Relaxed surfaces of Mn2C (Pnnm)

Miller indices refer to the conventional cell with roughly a = 4.4 Å, b = 4.7 Å, c = 2.8 Å. A slab's termination, or an adsorbate's site, needn't be the most stable one. Unless it was free, the lattice is the bulk crystal's, which may come from another functional.

A (101) slab (6 C and 12 Mn atoms, net moment 30.2 μB), relaxed in RPBE:
18
Lattice="4.7055 0 0 0 5.44 0 0 0 20.5756" pbc="T T F"
Mn 3.123 2.541 7.355
Mn 3.935 5.261 7.355
C 0.108 1.566 7.772
C 2.245 4.286 7.772
Mn 1.586 0.523 8.479
Mn 0.767 3.243 8.479
Mn 3.953 1.418 9.672
Mn 3.105 4.138 9.672
C 2.353 0.416 10.288
C 0 3.136 10.288
Mn 1.6 2.133 10.903
Mn 0.752 4.853 10.903
Mn 3.12 0.309 12.097
Mn 3.939 3.029 12.097
C 2.46 1.986 12.804
C 4.598 4.706 12.804
Mn 0.771 1.011 13.221
Mn 1.582 3.731 13.221

A (101) slab with H added as an adsorbate (12 C, 1 H and 24 Mn atoms, net moment 59.1 μB), relaxed in RPBE with the first 20 atoms held:
37
Lattice="4.7055 5.44 0 -4.7055 5.44 0 0 0 20.5756" pbc="T T F"
Mn -1.582 2.541 6.105
Mn -0.771 5.261 6.105
Mn 3.935 5.261 6.105
Mn -1.582 7.981 6.105
C 0.108 1.566 6.522
C -2.46 4.286 6.522
C 2.245 4.286 6.522
C 0.108 7.006 6.522
Mn 0.767 3.243 7.229
Mn -3.12 5.963 7.229
Mn 1.586 5.963 7.229
Mn 0.767 8.683 7.229
Mn -0.752 1.418 8.422
Mn -1.6 4.138 8.422
Mn 3.105 4.138 8.422
Mn -0.752 6.858 8.422
C 0 3.136 9.038
C -2.353 5.856 9.038
C 2.353 5.856 9.038
C 0 8.576 9.038
Mn 1.617 2.145 9.631
Mn -3.969 4.864 9.639
Mn 0.742 4.862 9.639
Mn 1.599 7.566 9.642
Mn -0.768 3.012 10.827
Mn -1.576 5.762 10.836
Mn -0.759 8.469 10.849
Mn 3.085 5.716 10.89
C -0.136 4.686 11.545
C -2.253 7.441 11.536
C 2.433 7.473 11.503
C -0.068 10.15 11.523
Mn 0.768 1.02 11.929
Mn 1.567 3.729 11.913
Mn -3.098 3.764 11.955
Mn 0.795 6.405 11.993
H 2.173 5.301 12.448

A (101) slab with OH added as an adsorbate (12 C, 1 H, 24 Mn and 1 O atoms, net moment 61.1 μB), relaxed in RPBE with the first 20 atoms held:
38
Lattice="4.7055 5.44 0 -4.7055 5.44 0 0 0 20.5756" pbc="T T F"
Mn -1.582 2.541 6.105
Mn -0.771 5.261 6.105
Mn 3.935 5.261 6.105
Mn -1.582 7.981 6.105
C 0.108 1.566 6.522
C -2.46 4.286 6.522
C 2.245 4.286 6.522
C 0.108 7.006 6.522
Mn 0.767 3.243 7.229
Mn -3.12 5.963 7.229
Mn 1.586 5.963 7.229
Mn 0.767 8.683 7.229
Mn -0.752 1.418 8.422
Mn -1.6 4.138 8.422
Mn 3.105 4.138 8.422
Mn -0.752 6.858 8.422
C 0 3.136 9.038
C -2.353 5.856 9.038
C 2.353 5.856 9.038
C 0 8.576 9.038
Mn 1.58 2.114 9.659
Mn -3.917 4.816 9.695
Mn 0.756 4.856 9.674
Mn 1.585 7.557 9.68
Mn -0.801 3.072 10.839
Mn 3.118 5.724 10.831
Mn -0.823 8.472 10.808
Mn -1.563 5.765 10.855
C 2.496 7.393 11.503
C -0.107 10.135 11.536
C -0.08 4.74 11.563
C -2.279 7.421 11.561
Mn 0.751 0.993 11.98
Mn 1.557 3.707 11.987
Mn 0.818 6.437 12.12
Mn 1.482 9.037 12.132
O 0.734 7.836 13.589
H -0.177 8.082 13.824

A (101) slab (12 C and 24 Mn atoms, net moment 60.3 μB), relaxed in RPBE with the first 20 atoms held:
36
Lattice="4.7055 5.44 0 -4.7055 5.44 0 0 0 20.5756" pbc="T T F"
Mn -1.582 2.541 6.105
Mn -0.771 5.261 6.105
Mn 3.935 5.261 6.105
Mn -1.582 7.981 6.105
C 0.108 1.566 6.522
C -2.46 4.286 6.522
C 2.245 4.286 6.522
C 0.108 7.006 6.522
Mn 0.767 3.243 7.229
Mn -3.12 5.963 7.229
Mn 1.586 5.963 7.229
Mn 0.767 8.683 7.229
Mn -0.752 1.418 8.422
Mn -1.6 4.138 8.422
Mn 3.105 4.138 8.422
Mn -0.752 6.858 8.422
C 0 3.136 9.038
C -2.353 5.856 9.038
C 2.353 5.856 9.038
C 0 8.576 9.038
Mn 1.602 2.133 9.653
Mn -3.954 4.853 9.654
Mn 0.75 4.853 9.652
Mn 1.602 7.573 9.653
Mn -0.769 3.025 10.845
Mn -1.586 5.744 10.846
Mn 3.12 5.745 10.845
Mn -0.767 8.464 10.845
C -0.107 4.702 11.551
C -2.246 7.421 11.553
C 2.459 7.422 11.553
C -0.109 10.14 11.554
Mn 0.767 1.008 11.966
Mn -3.123 3.728 11.967
Mn 1.585 3.73 11.966
Mn 0.767 6.449 11.966

A (101) slab (8 C and 16 Mn atoms, net moment 46.3 μB), relaxed in r2SCAN:
24
Lattice="4.7127 0 0 0 5.4538 0 0 0 23.0941" pbc="T T F"
Mn 3.158 2.576 7.355
Mn 3.911 5.303 7.355
C 0.125 1.577 7.783
C 2.231 4.304 7.783
Mn 1.558 0.499 8.547
Mn 0.799 3.226 8.547
Mn 3.905 1.431 9.661
Mn 3.164 4.158 9.661
C 2.369 0.384 10.338
C 4.7 3.111 10.338
Mn 1.516 2.036 10.981
Mn 0.841 4.763 10.981
Mn 3.197 0.327 12.114
Mn 3.872 3.054 12.114
C 2.344 1.979 12.756
C 0.013 4.706 12.756
Mn 0.808 0.932 13.433
Mn 1.549 3.659 13.433
Mn 3.155 1.864 14.547
Mn 3.914 4.591 14.547
C 4.588 0.786 15.311
C 2.481 3.513 15.311
Mn 0.802 2.514 15.739
Mn 1.554 5.241 15.739

A (101) slab with H added as an adsorbate (16 C, 1 H and 32 Mn atoms, net moment 92.4 μB), relaxed in r2SCAN with the first 24 atoms held:
49
Lattice="4.7127 5.4538 0 -4.7127 5.4538 0 0 0 23.0941" pbc="T T F"
Mn -1.554 2.576 6.105
Mn -0.802 5.303 6.105
Mn 3.911 5.303 6.105
Mn -1.554 8.03 6.105
C 0.125 1.577 6.533
C -2.481 4.304 6.533
C 2.231 4.304 6.533
C 0.125 7.031 6.533
Mn 0.799 3.226 7.297
Mn -3.155 5.953 7.297
Mn 1.558 5.953 7.297
Mn 0.799 8.679 7.297
Mn -0.808 1.431 8.411
Mn -1.549 4.158 8.411
Mn 3.164 4.158 8.411
Mn -0.808 6.885 8.411
C -0.013 3.111 9.088
C -2.344 5.838 9.088
C 2.369 5.838 9.088
C -0.013 8.564 9.088
Mn 1.516 2.036 9.731
Mn -3.872 4.763 9.731
Mn 0.841 4.763 9.731
Mn 1.516 7.49 9.731
Mn -0.847 3.061 10.859
Mn -1.512 5.785 10.863
Mn 3.194 5.779 10.863
Mn -0.852 8.515 10.854
C 0.011 4.702 11.51
C -2.372 7.432 11.506
C 2.344 7.437 11.508
C 0.01 10.159 11.504
Mn 1.52 3.629 12.221
Mn -3.903 6.376 12.191
Mn 0.83 6.367 12.195
Mn 1.541 9.112 12.194
Mn -1.533 1.897 13.29
Mn -0.81 4.603 13.305
Mn 3.904 4.578 13.285
Mn -1.519 7.323 13.273
C -0.148 0.762 14.025
C -2.25 3.544 14.07
C 2.484 3.508 14.057
C -0.102 6.24 14.064
Mn 1.566 5.23 14.508
Mn 0.814 7.966 14.507
Mn 0.89 2.396 14.591
Mn -3.18 5.267 14.556
H -3.027 6.66 15.633

A (101) slab with N added as an adsorbate (16 C, 32 Mn and 1 N atoms, net moment 93.2 μB), relaxed in r2SCAN with the first 24 atoms held:
49
Lattice="4.7127 5.4538 0 -4.7127 5.4538 0 0 0 23.0941" pbc="T T F"
Mn -1.554 2.576 6.105
Mn -0.802 5.303 6.105
Mn 3.911 5.303 6.105
Mn -1.554 8.03 6.105
C 0.125 1.577 6.533
C -2.481 4.304 6.533
C 2.231 4.304 6.533
C 0.125 7.031 6.533
Mn 0.799 3.226 7.297
Mn -3.155 5.953 7.297
Mn 1.558 5.953 7.297
Mn 0.799 8.679 7.297
Mn -0.808 1.431 8.411
Mn -1.549 4.158 8.411
Mn 3.164 4.158 8.411
Mn -0.808 6.885 8.411
C -0.013 3.111 9.088
C -2.344 5.838 9.088
C 2.369 5.838 9.088
C -0.013 8.564 9.088
Mn 1.516 2.036 9.731
Mn -3.872 4.763 9.731
Mn 0.841 4.763 9.731
Mn 1.516 7.49 9.731
Mn -0.853 3.061 10.866
Mn -1.504 5.787 10.851
Mn 3.194 5.79 10.859
Mn -0.844 8.505 10.862
C 0.018 4.712 11.509
C -2.366 7.427 11.512
C 2.342 7.427 11.518
C 0.007 10.158 11.495
Mn -3.157 3.67 12.19
Mn 1.544 3.651 12.192
Mn -3.89 6.363 12.181
Mn 0.808 6.397 12.203
Mn -1.52 1.845 13.321
Mn -0.788 4.572 13.308
Mn 3.911 4.565 13.284
Mn -1.573 7.309 13.313
C -0.076 0.732 14.022
C 2.487 3.481 14.079
C -0.136 6.248 14.062
Mn 0.792 2.486 14.526
Mn -3.176 5.235 14.534
Mn 1.555 5.218 14.503
Mn 0.764 7.968 14.533
C -2.168 3.486 14.613
N -0.909 3.253 14.835

A (101) slab (16 C and 32 Mn atoms, net moment 92.6 μB), relaxed in r2SCAN with the first 24 atoms held:
48
Lattice="4.7127 5.4538 0 -4.7127 5.4538 0 0 0 23.0941" pbc="T T F"
Mn -1.554 2.576 6.105
Mn -0.802 5.303 6.105
Mn 3.911 5.303 6.105
Mn -1.554 8.03 6.105
C 0.125 1.577 6.533
C -2.481 4.304 6.533
C 2.231 4.304 6.533
C 0.125 7.031 6.533
Mn 0.799 3.226 7.297
Mn -3.155 5.953 7.297
Mn 1.558 5.953 7.297
Mn 0.799 8.679 7.297
Mn -0.808 1.431 8.411
Mn -1.549 4.158 8.411
Mn 3.164 4.158 8.411
Mn -0.808 6.885 8.411
C -0.013 3.111 9.088
C -2.344 5.838 9.088
C 2.369 5.838 9.088
C -0.013 8.564 9.088
Mn 1.516 2.036 9.731
Mn -3.872 4.763 9.731
Mn 0.841 4.763 9.731
Mn 1.516 7.49 9.731
Mn -0.84 3.052 10.864
Mn -1.515 5.779 10.864
Mn 3.197 5.779 10.864
Mn -0.84 8.506 10.864
C 0.014 4.706 11.506
C -2.369 7.433 11.506
C 2.344 7.432 11.506
C 0.013 10.16 11.505
Mn 0.806 0.933 12.184
Mn -3.163 3.66 12.184
Mn 1.551 3.659 12.185
Mn 0.807 6.386 12.184
Mn -1.557 1.864 13.298
Mn -0.798 4.591 13.298
Mn 3.914 4.59 13.297
Mn -1.557 7.317 13.297
C -0.125 0.785 14.062
C -2.231 3.513 14.062
C 2.482 3.512 14.063
C -0.124 6.24 14.062
Mn 0.804 2.513 14.494
Mn -3.159 5.241 14.493
Mn 1.554 5.241 14.495
Mn 0.803 7.969 14.492
